PtAl3InGa (I212121)

This crystal was modelled from PtAl4Si (P4/mmm; itself a constructed crystal) by replacing Si by Ga, then replacing 25% of the Al by In in an ordered pattern.

How was it computed?
The DFT code relaxed the cell in r2SCAN, with the DFT code's soft PAW datasets, plane waves to 500 eV, Gaussian smearing of 0.1 eV. A copy was also relaxed with PBEsol and the machine-learned potential MACE-MPA-0.

Computing times, on virtual CPUs of a shared AMD EPYC server
Method | k-points | One run
r2SCAN | 6×6×6 | 2.2 min on 1 CPU
PBEsol | 6×6×6 | 97 s on 1 CPU
MACE-MPA-0 | n/a | under 1 s on 1 CPU
One run is the wall time to compute the 12-atom cell from scratch, at fixed geometry with those k-points, plus any analysis of its bands, orbitals and charges, which differs between methods.

r2SCAN: This metal's shear constants change too much with the k-mesh or smearing to give. The density of states is a broadened average over interpolated bands, and can be 20% or more from the value at the Fermi level itself.

Where are the atoms?
data_PtAl3InGa
_symmetry_space_group_name_H-M 'I212121'
_symmetry_Int_Tables_number 24
_cell_length_a 6.068
_cell_length_b 6.072
_cell_length_c 12.345
_cell_angle_alpha 90
_cell_angle_beta 90
_cell_angle_gamma 90
loop_
_atom_site_label
_atom_site_fract_x
_atom_site_fract_y
_atom_site_fract_z
In1 0 0.25 0.3689
Al1 0 0.25 0.8849
Al2 0 0.25 0.116
Al3 0 0.25 0.6103
Ga1 0.2806 0 0.25
Pt1 0.25 0.4856 0

What is known of its stability?
At 0 K, PBEsol finds no imaginary vibration at the zone centre. Its r2SCAN energy of mixing from PtAl4Ga and PtIn4Ga in the P4/mmm structure is +42 meV/atom.

What does the calculation predict?
Formation energy (eV/atom): r2SCAN gives −0.443, PBEsol gives −0.378, MACE-MPA-0 gives −0.376
Volume per atom (Å³): r2SCAN gives 18.95, PBEsol gives 18.84, MACE-MPA-0 gives 19.36
Bulk modulus (GPa): r2SCAN gives 96, PBEsol gives 92, MACE-MPA-0 gives 77
Density of states within 0.4 eV of E_F (states/eV per atom): r2SCAN gives 0.26, PBEsol gives 0.28

It has no band gap in r2SCAN.